Relaxed structures: P63/mmc WS2(0001) on P31c Si3N4(10-10)

10 cells of WS2(0001) on 2 of Si3N4(10-10), with [1-100] along [0001]; the film is strained by +2.3% and −2.2% in the plane and +0.5% along its normal. The learned potential PET-MAD placed the film on the substrate, for up to three pairs of terminations. DFT then relaxed up to 6 Å on each side of the interface, with the rest of the substrate held and the rest of the film rigid, and the same atoms of each slab alone.

The interface (96 N, 80 S, 72 Si and 40 W atoms), relaxed in r2SCAN+rVV10:
288
Lattice="5.6136 0 0 0 15.4883 0 0 0 56" pbc="T T F"
Si 5.57 0.753 6.516
Si 5.57 8.497 6.516
N 1.598 1.053 6.658
N 1.598 8.797 6.658
N 2.188 3.832 6.792
N 2.188 11.576 6.792
N 4.275 1.631 6.988
N 0.08 6.882 7.007
N 4.275 9.376 6.988
N 0.08 14.626 7.007
Si 2.639 2.337 7.14
Si 2.639 10.081 7.14
N 2.951 6.314 7.364
N 2.951 14.058 7.364
Si 1.681 7.311 7.618
Si 1.681 15.055 7.618
Si 2.659 4.718 8.107
Si 4.455 6.425 8.127
Si 2.659 12.462 8.107
Si 4.455 14.169 8.127
Si 4.406 1.581 8.806
N 4.346 4.861 8.803
Si 4.406 9.325 8.806
N 4.346 12.605 8.803
N 2.893 2.305 8.957
N 2.893 10.049 8.957
N 0.167 2.429 9.295
N 1.585 7.73 9.287
N 4.462 7.704 9.301
N 0.167 10.174 9.295
N 4.462 15.448 9.301
N 1.585 15.474 9.287
N 1.467 4.974 9.421
N 1.467 12.718 9.421
Si 5.582 4.106 9.732
Si 5.582 11.85 9.732
Si 1.6 1.611 9.819
Si 1.6 9.356 9.819
Si 1.617 6.413 10.371
Si 1.617 14.157 10.371
Si 4.442 7.4 10.974
Si 4.442 15.145 10.974
N 0.223 6.506 11.393
N 3.018 6.502 11.37
N 0.223 14.25 11.393
N 3.018 14.246 11.37
N 1.53 1.687 11.54
N 5.298 3.872 11.465
N 1.53 9.431 11.54
N 5.298 11.616 11.465
N 4.337 1.158 11.845
N 4.337 8.902 11.845
Si 5.612 2.301 12.116
Si 5.612 10.045 12.116
Si 5.612 5.221 12.5
Si 5.612 12.966 12.5
Si 2.806 1.349 12.665
Si 2.806 9.093 12.665
Si 2.806 6.173 13.049
Si 2.806 13.917 13.049
N 1.53 5.03 13.32
N 1.53 12.774 13.32
N 4.337 5.559 13.625
N 4.337 13.303 13.625
N 2.491 0 13.7
N 2.491 7.744 13.7
N 3.025 2.628 13.823
N 0.218 2.664 13.802
N 0.218 10.409 13.802
N 3.025 10.372 13.823
Si 1.64 3.558 14.236
Si 1.64 11.303 14.236
Si 4.447 2.557 14.814
Si 4.447 10.301 14.814
Si 2.806 0.222 15.386
Si 4.447 5.501 15.358
Si 2.806 7.966 15.386
Si 4.447 13.245 15.358
N 4.337 1.028 15.631
N 4.337 8.772 15.631
N 1.644 3.872 15.936
N 4.45 3.872 15.936
N 3.025 6.324 15.915
N 1.644 11.616 15.936
N 4.45 11.616 15.936
N 3.025 14.068 15.915
N 0.218 6.324 15.957
N 0.218 14.068 15.957
N 1.53 1.028 16.241
N 1.53 8.772 16.241
Si 5.612 0.222 16.485
Si 1.64 5.501 16.514
Si 5.612 7.966 16.485
Si 1.64 13.245 16.514
Si 1.64 2.557 17.057
Si 1.64 10.301 17.057
Si 4.447 3.558 17.635
Si 4.447 11.303 17.635
N 0.218 2.628 18.049
N 0.218 10.372 18.049
N 3.025 2.664 18.07
N 3.025 10.409 18.07
N 5.298 0 18.171
N 1.53 5.559 18.247
N 5.298 7.744 18.171
N 1.53 13.303 18.247
N 4.337 5.03 18.552
N 4.337 12.774 18.552
Si 5.612 6.173 18.822
Si 5.612 13.917 18.822
Si 5.612 1.349 19.206
Si 5.612 9.093 19.206
Si 2.806 5.221 19.372
Si 2.806 12.966 19.372
Si 2.806 2.301 19.756
Si 2.806 10.045 19.756
N 1.53 1.158 20.026
N 1.53 8.902 20.026
N 4.362 1.73 20.341
N 4.357 9.458 20.334
N 2.51 11.626 20.432
N 2.514 3.884 20.453
N 0.209 6.505 20.509
N 3.031 6.503 20.5
N 0.217 14.251 20.5
N 3.034 14.259 20.471
Si 1.635 7.401 20.916
Si 1.64 15.15 20.899
Si 4.427 6.411 21.524
Si 4.424 14.171 21.49
Si 4.427 1.638 22.069
Si 4.42 9.367 22.056
Si 2.783 11.853 22.145
Si 2.78 4.117 22.184
N 4.282 4.981 22.508
N 4.269 12.737 22.458
N 4.399 0.002 22.565
N 2.993 2.444 22.617
N 1.647 7.712 22.592
N 4.393 7.739 22.597
N 2.993 10.186 22.58
N 1.673 15.449 22.569
N 0.105 10.07 22.916
N 0.119 2.297 22.963
Si 1.648 1.563 23.136
N 1.553 4.89 23.135
Si 1.633 9.337 23.101
N 1.536 12.607 23.059
Si 5.477 12.479 23.737
Si 1.662 14.174 23.737
Si 5.485 4.719 23.812
Si 1.638 6.475 23.809
Si 4.465 15.059 24.226
Si 4.456 7.355 24.278
N 0.144 14.07 24.488
N 0.112 6.328 24.56
Si 5.481 10.087 24.709
Si 5.468 2.266 24.756
N 2.907 14.555 24.849
N 1.481 1.542 24.934
N 2.866 6.97 24.924
N 1.502 9.432 24.883
N 5.072 3.79 25.141
N 5.026 11.597 25.082
N 4.359 1.028 25.2
N 4.416 8.847 25.2
Si 2.744 0.637 25.526
Si 2.774 8.591 25.521
S 5.58 10.715 27.75
S 2.758 12.291 27.68
S 5.571 13.867 27.708
S 2.722 0.022 27.801
S 2.728 9.1 27.818
S 5.567 1.543 27.871
S 2.763 3.066 27.885
S 5.58 4.573 27.909
S 2.758 6.048 27.915
S 5.579 7.579 27.863
W 3.717 10.761 29.276
W 0.898 12.3 29.269
W 3.708 13.839 29.255
W 0.859 15.405 29.348
W 3.716 1.494 29.414
W 3.728 7.62 29.423
W 0.866 9.193 29.376
W 0.91 3.026 29.472
W 3.733 4.555 29.487
W 0.912 6.098 29.491
S 2.756 12.307 30.824
S 2.763 9.249 30.891
S 5.543 10.793 30.874
S 5.533 13.817 30.853
S 2.75 15.349 30.872
S 5.567 1.421 30.982
S 2.775 2.987 31.028
S 2.784 6.122 31.038
S 5.568 7.691 31.003
S 5.583 4.554 31.061
S 1.74 1.456 34.144
S 4.546 3.005 34.144
S 1.74 4.554 34.144
S 4.546 6.103 34.144
S 1.74 7.651 34.144
S 4.546 9.2 34.144
S 1.74 10.749 34.144
S 4.546 12.298 34.144
S 1.74 13.847 34.144
S 4.546 15.396 34.144
W 3.601 1.457 35.706
W 0.794 3.006 35.706
W 3.601 4.554 35.706
W 0.794 6.103 35.706
W 3.601 7.652 35.706
W 0.794 9.201 35.706
W 3.601 10.75 35.706
W 0.794 12.299 35.706
W 3.601 13.847 35.706
W 0.794 15.396 35.706
S 1.74 1.457 37.268
S 4.547 3.006 37.268
S 1.74 4.554 37.268
S 4.547 6.103 37.268
S 1.74 7.652 37.268
S 4.547 9.201 37.268
S 1.74 10.75 37.268
S 4.547 12.299 37.268
S 1.74 13.847 37.268
S 4.547 15.396 37.268
S 3.604 1.457 40.385
S 0.797 3.006 40.385
S 3.604 4.554 40.385
S 0.797 6.103 40.385
S 3.604 7.652 40.385
S 0.797 9.201 40.385
S 3.604 10.75 40.385
S 0.797 12.299 40.385
S 3.604 13.847 40.385
S 0.797 15.396 40.385
W 1.743 1.456 41.947
W 4.55 3.005 41.947
W 1.743 4.554 41.947
W 4.55 6.103 41.947
W 1.743 7.651 41.947
W 4.55 9.2 41.947
W 1.743 10.749 41.947
W 4.55 12.298 41.947
W 1.743 13.847 41.947
W 4.55 15.396 41.947
S 3.605 1.456 43.509
S 0.798 3.005 43.509
S 3.605 4.554 43.509
S 0.798 6.102 43.509
S 3.605 7.651 43.509
S 0.798 9.2 43.509
S 3.605 10.749 43.509
S 0.798 12.298 43.509
S 3.605 13.847 43.509
S 0.798 15.395 43.509
S 1.736 1.453 46.568
S 4.543 3.002 46.568
S 1.736 4.551 46.568
S 4.543 6.1 46.568
S 1.736 7.649 46.568
S 4.543 9.198 46.568
S 1.736 10.746 46.568
S 4.543 12.295 46.568
S 1.736 13.844 46.568
S 4.543 15.393 46.568
W 3.597 1.453 48.13
W 0.79 3.001 48.13
W 3.597 4.55 48.13
W 0.79 6.099 48.13
W 3.597 7.648 48.13
W 0.79 9.197 48.13
W 3.597 10.745 48.13
W 0.79 12.294 48.13
W 3.597 13.843 48.13
W 0.79 15.392 48.13
S 1.733 1.453 49.692
S 4.54 3.001 49.692
S 1.733 4.55 49.692
S 4.54 6.099 49.692
S 1.733 7.648 49.692
S 4.54 9.197 49.692
S 1.733 10.746 49.692
S 4.54 12.294 49.692
S 1.733 13.843 49.692
S 4.54 15.392 49.692

The strained slab of P63/mmc WS2(0001) alone (80 S and 40 W atoms), relaxed in r2SCAN+rVV10:
120
Lattice="5.6136 0 0 0 15.4883 0 0 0 35.84" pbc="T T F"
S 5.561 1.45 7.016
S 2.754 2.999 7.016
S 5.561 4.548 7.016
S 2.755 6.097 7.016
S 5.561 7.646 7.016
S 2.754 9.194 7.016
S 5.561 10.743 7.016
S 2.755 12.292 7.016
S 5.561 13.841 7.016
S 2.754 15.39 7.016
W 3.704 1.45 8.578
W 0.897 2.999 8.578
W 3.704 4.548 8.578
W 0.897 6.097 8.578
W 3.704 7.646 8.578
W 0.897 9.194 8.578
W 3.704 10.743 8.578
W 0.897 12.292 8.578
W 3.704 13.841 8.578
W 0.897 15.39 8.578
S 5.562 1.45 10.138
S 2.756 2.999 10.138
S 5.562 4.548 10.138
S 2.755 6.097 10.138
S 5.562 7.646 10.138
S 2.755 9.194 10.138
S 5.562 10.743 10.138
S 2.756 12.292 10.138
S 5.562 13.841 10.138
S 2.756 15.39 10.138
S 1.788 1.448 13.211
S 4.595 2.996 13.211
S 1.788 4.545 13.211
S 4.595 6.094 13.211
S 1.788 7.643 13.211
S 4.595 9.192 13.211
S 1.788 10.741 13.211
S 4.595 12.289 13.211
S 1.788 13.838 13.211
S 4.595 15.387 13.211
W 3.649 1.448 14.773
W 0.843 2.997 14.773
W 3.649 4.546 14.773
W 0.843 6.095 14.773
W 3.649 7.644 14.773
W 0.843 9.192 14.773
W 3.649 10.741 14.773
W 0.843 12.29 14.773
W 3.649 13.839 14.773
W 0.843 15.388 14.773
S 1.788 1.448 16.335
S 4.595 2.997 16.335
S 1.788 4.546 16.335
S 4.595 6.095 16.335
S 1.788 7.644 16.335
S 4.595 9.192 16.335
S 1.788 10.741 16.335
S 4.595 12.29 16.335
S 1.788 13.839 16.335
S 4.595 15.388 16.335
S 3.652 1.448 19.453
S 0.845 2.997 19.453
S 3.652 4.546 19.453
S 0.845 6.095 19.453
S 3.652 7.644 19.453
S 0.845 9.192 19.453
S 3.652 10.741 19.453
S 0.845 12.29 19.453
S 3.652 13.839 19.453
S 0.845 15.388 19.453
W 1.791 1.448 21.014
W 4.598 2.996 21.014
W 1.791 4.545 21.014
W 4.598 6.094 21.014
W 1.791 7.643 21.014
W 4.598 9.192 21.014
W 1.791 10.741 21.014
W 4.598 12.289 21.014
W 1.791 13.838 21.014
W 4.598 15.387 21.014
S 3.653 1.447 22.576
S 0.846 2.996 22.576
S 3.653 4.545 22.576
S 0.846 6.094 22.576
S 3.653 7.643 22.576
S 0.846 9.192 22.576
S 3.653 10.74 22.576
S 0.846 12.289 22.576
S 3.653 13.838 22.576
S 0.846 15.387 22.576
S 1.784 1.445 25.635
S 4.591 2.994 25.635
S 1.784 4.543 25.635
S 4.591 6.091 25.635
S 1.784 7.64 25.635
S 4.591 9.189 25.635
S 1.784 10.738 25.635
S 4.591 12.287 25.635
S 1.784 13.836 25.635
S 4.591 15.384 25.635
W 3.646 1.444 27.197
W 0.839 2.993 27.197
W 3.646 4.542 27.197
W 0.839 6.091 27.197
W 3.646 7.639 27.197
W 0.839 9.188 27.197
W 3.646 10.737 27.197
W 0.839 12.286 27.197
W 3.646 13.835 27.197
W 0.839 15.384 27.197
S 1.782 1.444 28.759
S 4.588 2.993 28.759
S 1.782 4.542 28.759
S 4.588 6.091 28.759
S 1.782 7.639 28.759
S 4.588 9.188 28.759
S 1.782 10.737 28.759
S 4.588 12.286 28.759
S 1.782 13.835 28.759
S 4.588 15.384 28.759

The interface (96 N, 80 S, 72 Si and 40 W atoms), relaxed in r2SCAN+rVV10:
288
Lattice="5.6136 0 0 0 15.4883 0 0 0 60.48" pbc="T T F"
N 0.843 6.242 7.808
N 0.843 13.987 7.808
N 1.518 1.291 7.991
N 1.518 9.035 7.991
N 2.784 3.973 8.389
N 2.784 11.717 8.389
Si 0.678 0.008 8.499
Si 0.678 7.752 8.499
Si 1.839 5.329 8.691
Si 1.839 13.073 8.691
Si 1.753 2.566 9
Si 1.753 10.31 9
Si 4.159 3.574 9.658
Si 4.159 11.318 9.658
N 0.137 2.799 9.896
N 0.137 10.543 9.896
N 5.445 0 10.041
N 5.445 7.744 10.041
N 3.015 2.407 10.198
N 3.015 10.151 10.198
N 1.544 5.553 10.364
N 1.544 13.297 10.364
N 4.273 5.07 10.563
N 4.273 12.814 10.563
Si 5.596 6.179 10.818
Si 5.596 13.924 10.818
Si 5.58 1.431 11.086
Si 5.58 9.175 11.086
Si 2.796 5.232 11.481
Si 2.796 12.976 11.481
Si 2.785 2.238 11.848
Si 2.785 9.982 11.848
N 1.443 1.181 12.06
N 1.443 8.926 12.06
N 4.348 1.651 12.347
N 4.348 9.395 12.347
N 2.494 3.848 12.452
N 0.181 6.541 12.506
N 2.494 11.592 12.452
N 0.181 14.285 12.506
N 2.994 6.516 12.601
N 2.994 14.26 12.601
Si 1.587 7.454 12.963
Si 1.587 15.198 12.963
Si 4.447 6.429 13.548
Si 4.447 14.173 13.548
Si 4.447 1.629 14.091
Si 2.806 4.094 14.12
Si 4.447 9.373 14.091
Si 2.806 11.838 14.12
N 4.337 4.9 14.364
N 4.337 12.644 14.364
N 3.025 2.452 14.648
N 3.025 10.196 14.648
N 1.644 0 14.669
N 4.45 0 14.669
N 0.218 2.452 14.69
N 1.644 7.744 14.669
N 4.45 7.744 14.669
N 0.218 10.196 14.69
N 1.53 4.9 14.974
N 1.53 12.644 14.974
Si 1.64 1.629 15.247
Si 5.612 4.094 15.219
Si 1.64 9.373 15.247
Si 5.612 11.838 15.219
Si 1.64 6.429 15.791
Si 1.64 14.173 15.791
Si 4.447 7.431 16.369
Si 4.447 15.175 16.369
N 0.218 6.5 16.782
N 3.025 6.536 16.803
N 0.218 14.244 16.782
N 3.025 14.281 16.803
N 5.298 3.872 16.905
N 5.298 11.616 16.905
N 1.53 1.687 16.98
N 1.53 9.431 16.98
N 4.337 1.158 17.285
N 4.337 8.902 17.285
Si 5.612 2.301 17.556
Si 5.612 10.045 17.556
Si 5.612 5.221 17.94
Si 5.612 12.966 17.94
Si 2.806 1.349 18.105
Si 2.806 9.093 18.105
Si 2.806 6.173 18.489
Si 2.806 13.917 18.489
N 1.53 5.03 18.76
N 1.53 12.774 18.76
N 2.491 0 19.14
N 4.337 5.559 19.065
N 2.491 7.744 19.14
N 4.337 13.303 19.065
N 0.218 2.664 19.242
N 0.218 10.409 19.242
N 3.025 2.628 19.263
N 3.025 10.372 19.263
Si 1.64 3.558 19.676
Si 1.64 11.303 19.676
Si 4.447 2.557 20.255
Si 4.447 10.301 20.255
Si 2.806 0.222 20.826
Si 4.447 5.501 20.798
Si 2.806 7.966 20.826
Si 4.447 13.245 20.798
N 4.337 1.028 21.071
N 4.337 8.772 21.071
N 1.644 3.872 21.376
N 4.45 3.872 21.376
N 0.218 6.324 21.397
N 3.025 6.324 21.355
N 1.644 11.616 21.376
N 4.45 11.616 21.376
N 0.218 14.068 21.397
N 3.025 14.068 21.355
N 1.53 1.028 21.681
N 1.53 8.772 21.681
Si 5.612 0.222 21.925
Si 5.612 7.966 21.925
Si 1.64 5.501 21.954
Si 1.64 13.245 21.954
Si 1.606 2.566 22.49
Si 1.606 10.31 22.494
Si 4.366 3.582 23.084
Si 4.367 11.324 23.086
N 0.161 2.645 23.445
N 2.958 2.674 23.535
N 0.162 10.386 23.453
N 2.958 10.416 23.543
N 5.305 7.719 23.596
N 5.301 15.463 23.594
N 1.526 5.521 23.698
N 1.527 13.263 23.7
N 4.231 5.054 23.991
N 4.234 12.799 23.989
Si 5.577 6.108 24.2
Si 5.578 13.854 24.201
Si 5.582 1.359 24.566
Si 5.582 9.098 24.575
Si 2.749 5.304 24.958
Si 2.755 13.051 24.958
Si 2.762 2.31 25.22
Si 2.768 10.051 25.231
N 1.442 1.207 25.493
N 1.441 8.952 25.514
N 4.323 1.684 25.675
N 4.321 9.407 25.689
N 0.192 6.27 25.853
N 0.193 14.018 25.854
N 2.602 3.873 26
N 2.632 11.619 26.011
N 2.917 14.422 26.145
N 2.916 6.664 26.16
Si 1.326 7.443 26.413
Si 1.326 15.2 26.402
Si 4.535 6.426 27.043
Si 4.532 14.201 27.036
Si 4.616 1.463 27.347
Si 4.644 9.199 27.36
Si 3.435 3.877 27.538
Si 3.482 11.65 27.543
N 5.571 0.115 27.641
N 5.569 7.829 27.661
N 4.284 5.149 28.051
N 4.264 12.956 28.074
N 3.58 2.359 28.203
N 3.688 10.156 28.239
S 2.086 1.324 31.001
S 4.916 2.886 31.01
S 2.097 4.432 30.994
S 4.915 5.993 31.02
S 2.096 7.534 31.01
S 4.91 9.074 31.038
S 2.078 10.626 31.031
S 4.903 12.158 31.037
S 2.084 13.713 31.012
S 4.893 15.263 31.012
W 0.233 1.33 32.57
W 3.046 2.877 32.554
W 0.241 4.432 32.571
W 3.051 5.978 32.565
W 0.242 7.526 32.592
W 3.044 9.076 32.583
W 0.232 10.623 32.604
W 3.039 12.172 32.585
W 0.228 13.719 32.582
W 3.035 15.269 32.569
S 2.093 1.336 34.126
S 4.899 2.881 34.128
S 2.102 4.424 34.122
S 4.902 5.97 34.141
S 2.105 7.518 34.141
S 2.088 13.727 34.14
S 4.892 15.276 34.136
S 4.897 9.068 34.158
S 2.098 10.624 34.153
S 4.894 12.179 34.157
S 0.261 1.331 37.264
S 3.068 2.88 37.264
S 0.261 4.429 37.264
S 3.068 5.977 37.264
S 0.261 7.526 37.264
S 3.068 9.075 37.264
S 0.261 10.624 37.264
S 3.068 12.173 37.264
S 0.261 13.722 37.264
S 3.068 15.27 37.264
W 2.123 1.332 38.826
W 4.929 2.88 38.826
W 2.123 4.429 38.826
W 4.929 5.978 38.826
W 2.123 7.527 38.826
W 4.929 9.076 38.826
W 2.123 10.625 38.826
W 4.929 12.173 38.826
W 2.123 13.722 38.826
W 4.929 15.271 38.826
S 0.261 1.331 40.389
S 3.068 2.88 40.389
S 0.261 4.429 40.389
S 3.068 5.978 40.389
S 0.261 7.527 40.389
S 3.068 9.076 40.389
S 0.261 10.625 40.389
S 3.068 12.173 40.389
S 0.261 13.722 40.389
S 3.068 15.271 40.389
S 2.126 1.331 43.506
S 4.932 2.88 43.506
S 2.126 4.429 43.506
S 4.932 5.978 43.506
S 2.126 7.527 43.506
S 4.932 9.076 43.506
S 2.126 10.625 43.506
S 4.932 12.173 43.506
S 2.126 13.722 43.506
S 4.932 15.271 43.506
W 0.264 1.331 45.068
W 3.071 2.88 45.068
W 0.264 4.429 45.068
W 3.071 5.977 45.068
W 0.264 7.526 45.068
W 3.071 9.075 45.068
W 0.264 10.624 45.068
W 3.071 12.173 45.068
W 0.264 13.722 45.068
W 3.071 15.27 45.068
S 2.126 1.331 46.63
S 4.933 2.88 46.63
S 2.126 4.428 46.63
S 4.933 5.977 46.63
S 2.126 7.526 46.63
S 4.933 9.075 46.63
S 2.126 10.624 46.63
S 4.933 12.173 46.63
S 2.126 13.721 46.63
S 4.933 15.27 46.63
S 0.258 1.328 49.689
S 3.064 2.877 49.689
S 0.258 4.426 49.689
S 3.064 5.975 49.689
S 0.258 7.524 49.689
S 3.064 9.072 49.689
S 0.258 10.621 49.689
S 3.064 12.17 49.689
S 0.258 13.719 49.689
S 3.064 15.268 49.689
W 2.119 1.327 51.251
W 4.926 2.876 51.251
W 2.119 4.425 51.251
W 4.926 5.974 51.251
W 2.119 7.523 51.251
W 4.926 9.072 51.251
W 2.119 10.62 51.251
W 4.926 12.169 51.251
W 2.119 13.718 51.251
W 4.926 15.267 51.251
S 0.255 1.327 52.813
S 3.062 2.876 52.813
S 0.255 4.425 52.813
S 3.062 5.974 52.813
S 0.255 7.523 52.813
S 3.062 9.072 52.813
S 0.255 10.62 52.813
S 3.062 12.169 52.813
S 0.255 13.718 52.813
S 3.062 15.267 52.813
